Relaxed structures from a DFT study of the Ta vacancy on Si-terminated CuAl2-type Ta2Si(211)

They can include metastable forms and reference structures, such as a clean host or a free molecule. Learned potentials proposed many of the starting structures, and made any amorphous part.

A slab (Si24Ta47), relaxed in r2SCAN with the first 30 atoms held:
71
Lattice="8.8367 7.8737 0 -6.2795 7.8737 0 0 0 23" pbc="T T F"
Si -0.633 3.919 6.5
Si -1.874 11.793 6.5
Si 3.165 11.793 6.5
Ta -4.425 8.17 6.709
Ta 0.614 8.17 6.709
Ta 5.652 8.17 6.709
Ta 1.886 3.501 7.128
Ta -1.886 6.156 7.082
Ta 3.152 6.156 7.082
Ta 0.646 11.375 7.128
Ta 5.684 11.375 7.128
Ta 1.912 14.03 7.082
Ta -0.614 1.487 7.501
Ta -1.854 9.361 7.501
Ta 3.184 9.361 7.501
Si -4.406 5.739 7.71
Si 0.633 5.739 7.71
Si 5.672 5.739 7.71
Si -3.14 7.558 8.92
Si 1.899 7.558 8.92
Si 6.938 7.558 8.92
Ta -0.652 3.936 9.13
Ta 4.386 3.936 9.13
Ta 3.146 11.81 9.13
Ta 1.886 1.922 9.503
Ta -5.659 7.141 9.548
Ta -0.62 7.141 9.548
Ta 4.418 7.141 9.548
Ta 0.646 9.796 9.503
Ta 5.684 9.796 9.503
Ta -3.111 5.117 9.876
Ta 1.943 5.123 9.887
Ta 0.69 12.992 9.897
Si -0.641 1.498 10.112
Si -1.876 9.362 10.142
Si 3.17 9.367 10.127
Si 0.61 3.347 11.312
Si -0.637 11.2 11.339
Si 4.402 11.202 11.338
Ta -3.167 7.591 11.612
Ta 1.879 7.588 11.602
Ta 6.913 7.591 11.591
Ta -1.917 2.891 11.947
Ta -0.699 5.635 11.929
Ta 4.351 5.638 11.948
Ta 3.117 13.5 11.944
Ta 3.122 2.918 11.982
Ta 1.871 10.771 11.959
Ta 0.604 0.877 12.325
Ta -0.587 8.709 12.393
Ta 4.429 8.716 12.378
Si -3.186 5.158 12.457
Si 1.845 5.167 12.504
Si 0.622 13.028 12.505
Ta 0.525 3.34 13.903
Si -3.435 9.168 13.95
Ta -0.538 11.15 13.948
Ta 4.568 11.179 13.96
Si 1.957 14.897 14.041
Si 3.175 6.98 14.093
Ta -4.327 6.645 14.183
Ta 0.605 6.636 14.226
Ta 6.938 9.271 14.211
Ta 5.699 6.532 14.27
Ta 2.034 9.334 14.263
Ta 3.254 4.392 14.45
Ta -1.755 4.877 14.458
Ta 2.082 12.348 14.469
Si 0.679 0.964 15.065
Si -0.405 8.815 15.052
Si 4.522 8.815 15.087

A slab (Si24Ta47), relaxed in r2SCAN with the first 30 atoms held:
71
Lattice="8.8367 7.8737 0 -6.2795 7.8737 0 0 0 23" pbc="T T F"
Si -0.633 3.919 6.5
Si -1.874 11.793 6.5
Si 3.165 11.793 6.5
Ta -4.425 8.17 6.709
Ta 0.614 8.17 6.709
Ta 5.652 8.17 6.709
Ta 1.886 3.501 7.128
Ta -1.886 6.156 7.082
Ta 3.152 6.156 7.082
Ta 0.646 11.375 7.128
Ta 5.684 11.375 7.128
Ta 1.912 14.03 7.082
Ta -0.614 1.487 7.501
Ta -1.854 9.361 7.501
Ta 3.184 9.361 7.501
Si -4.406 5.739 7.71
Si 0.633 5.739 7.71
Si 5.672 5.739 7.71
Si -3.14 7.558 8.92
Si 1.899 7.558 8.92
Si 6.938 7.558 8.92
Ta -0.652 3.936 9.13
Ta 4.386 3.936 9.13
Ta 3.146 11.81 9.13
Ta 1.886 1.922 9.503
Ta -5.659 7.141 9.548
Ta -0.62 7.141 9.548
Ta 4.418 7.141 9.548
Ta 0.646 9.796 9.503
Ta 5.684 9.796 9.503
Ta -3.105 5.123 9.898
Ta 1.928 5.123 9.902
Ta 0.703 12.997 9.876
Si -0.626 1.503 10.124
Si -1.875 9.375 10.116
Si 3.162 9.365 10.14
Si 0.62 3.332 11.328
Si -0.629 11.231 11.307
Si 4.406 11.207 11.342
Ta -3.133 7.594 11.599
Ta 1.892 7.56 11.612
Ta 6.908 7.609 11.584
Ta -1.919 2.907 11.942
Ta 4.382 5.643 11.889
Ta 3.144 13.506 11.938
Ta 3.153 2.883 11.968
Ta -0.625 5.628 11.964
Ta 1.87 10.78 11.977
Ta -0.583 8.806 12.325
Ta 0.633 0.846 12.37
Ta 4.407 8.731 12.414
Si -3.155 5.161 12.49
Si 0.637 13.065 12.464
Si 1.912 5.11 12.561
Ta 0.668 3.255 13.905
Ta -0.749 11.392 13.875
Si -1.86 6.979 13.964
Si 0.625 7.007 13.991
Ta 4.451 11.191 13.954
Si 1.962 14.877 14.053
Ta 5.755 6.643 14.24
Ta -3.19 9.173 14.199
Ta -4.388 6.557 14.261
Ta 3.129 6.665 14.258
Ta 1.89 9.319 14.317
Ta 6.939 9.299 14.262
Ta -1.765 4.34 14.445
Ta 1.907 12.268 14.493
Si -0.652 9.07 15.012
Si 0.662 0.962 15.086
Si 4.426 8.79 15.069

A slab (Si24Ta47), relaxed in r2SCAN with the first 30 atoms held:
71
Lattice="8.8367 7.8737 0 -6.2795 7.8737 0 0 0 23" pbc="T T F"
Si -0.633 3.919 6.5
Si -1.874 11.793 6.5
Si 3.165 11.793 6.5
Ta -4.425 8.17 6.709
Ta 0.614 8.17 6.709
Ta 5.652 8.17 6.709
Ta 1.886 3.501 7.128
Ta -1.886 6.156 7.082
Ta 3.152 6.156 7.082
Ta 0.646 11.375 7.128
Ta 5.684 11.375 7.128
Ta 1.912 14.03 7.082
Ta -0.614 1.487 7.501
Ta -1.854 9.361 7.501
Ta 3.184 9.361 7.501
Si -4.406 5.739 7.71
Si 0.633 5.739 7.71
Si 5.672 5.739 7.71
Si -3.14 7.558 8.92
Si 1.899 7.558 8.92
Si 6.938 7.558 8.92
Ta -0.652 3.936 9.13
Ta 4.386 3.936 9.13
Ta 3.146 11.81 9.13
Ta 1.886 1.922 9.503
Ta -5.659 7.141 9.548
Ta -0.62 7.141 9.548
Ta 4.418 7.141 9.548
Ta 0.646 9.796 9.503
Ta 5.684 9.796 9.503
Ta -3.103 5.124 9.892
Ta 1.924 5.104 9.868
Ta 0.691 12.994 9.913
Si -0.63 1.496 10.128
Si -1.868 9.364 10.113
Si 3.163 9.361 10.146
Si 0.609 3.332 11.329
Si -0.638 11.216 11.329
Si 4.405 11.207 11.341
Ta 1.916 7.538 11.633
Ta -3.153 7.6 11.592
Ta 6.897 7.612 11.603
Ta 3.121 2.846 11.928
Ta 4.372 5.624 11.908
Ta 3.119 13.507 11.941
Ta -1.918 2.9 11.969
Ta -0.629 5.635 11.961
Ta 1.854 10.789 11.98
Ta -0.569 8.747 12.334
Ta 0.616 0.86 12.379
Ta 4.426 8.724 12.414
Si 1.912 5.118 12.489
Si -3.147 5.184 12.482
Si 0.603 13.076 12.547
Ta 0.672 3.297 13.937
Ta -0.624 11.21 13.919
Ta 4.476 11.261 13.945
Si -1.834 7.031 14.042
Si 1.881 14.833 14.049
Ta -4.375 6.586 14.223
Ta 0.731 6.665 14.156
Ta 5.544 6.736 14.178
Ta 1.975 9.25 14.237
Si 3.203 4.197 14.345
Ta -3.146 9.305 14.262
Ta 6.962 9.315 14.303
Ta -1.786 4.443 14.492
Ta 1.952 12.213 14.518
Si -0.517 8.865 15.015
Si 0.664 0.941 15.067
Si 4.483 8.93 15.076

A slab (Si24Ta47), relaxed in r2SCAN with the first 30 atoms held:
71
Lattice="8.8367 7.8737 0 -6.2795 7.8737 0 0 0 23" pbc="T T F"
Si -0.633 3.919 6.5
Si -1.874 11.793 6.5
Si 3.165 11.793 6.5
Ta -4.425 8.17 6.709
Ta 0.614 8.17 6.709
Ta 5.652 8.17 6.709
Ta 1.886 3.501 7.128
Ta -1.886 6.156 7.082
Ta 3.152 6.156 7.082
Ta 0.646 11.375 7.128
Ta 5.684 11.375 7.128
Ta 1.912 14.03 7.082
Ta -0.614 1.487 7.501
Ta -1.854 9.361 7.501
Ta 3.184 9.361 7.501
Si -4.406 5.739 7.71
Si 0.633 5.739 7.71
Si 5.672 5.739 7.71
Si -3.14 7.558 8.92
Si 1.899 7.558 8.92
Si 6.938 7.558 8.92
Ta -0.652 3.936 9.13
Ta 4.386 3.936 9.13
Ta 3.146 11.81 9.13
Ta 1.886 1.922 9.503
Ta -5.659 7.141 9.548
Ta -0.62 7.141 9.548
Ta 4.418 7.141 9.548
Ta 0.646 9.796 9.503
Ta 5.684 9.796 9.503
Ta -3.106 5.12 9.934
Ta 1.931 5.128 9.896
Ta 0.692 12.992 9.894
Si -0.627 1.494 10.149
Si -1.859 9.385 10.128
Si 3.169 9.369 10.134
Si 0.614 3.336 11.305
Si -0.632 11.211 11.341
Si 4.415 11.207 11.343
Ta -3.167 7.627 11.5
Ta 1.888 7.565 11.594
Ta 6.876 7.595 11.558
Ta -0.69 5.633 11.919
Ta 4.359 5.625 11.937
Ta 1.879 10.817 11.936
Ta -1.923 2.922 11.957
Ta 3.123 2.891 11.996
Ta 3.182 13.505 12
Ta -0.541 8.722 12.342
Ta 4.419 8.671 12.4
Ta 0.598 0.875 12.466
Si 1.849 5.148 12.532
Si 0.636 13.06 12.49
Si -3.168 5.25 12.644
Ta 0.398 3.421 13.831
Ta 4.498 11.087 13.942
Ta -0.576 11.208 13.935
Si 1.895 14.821 13.9
Si 3.09 6.895 14.103
Ta -2.325 7.326 14.118
Ta 6.84 9.213 14.166
Ta 2.018 9.287 14.207
Ta 0.466 6.504 14.3
Ta 5.64 6.488 14.276
Si -3.998 9.553 14.323
Ta 1.991 12.185 14.468
Ta 3.134 4.244 14.576
Ta -1.813 4.581 14.669
Si 4.457 8.744 15.107
Si -0.346 8.812 15.07
Si -2.22 10.02 15.814
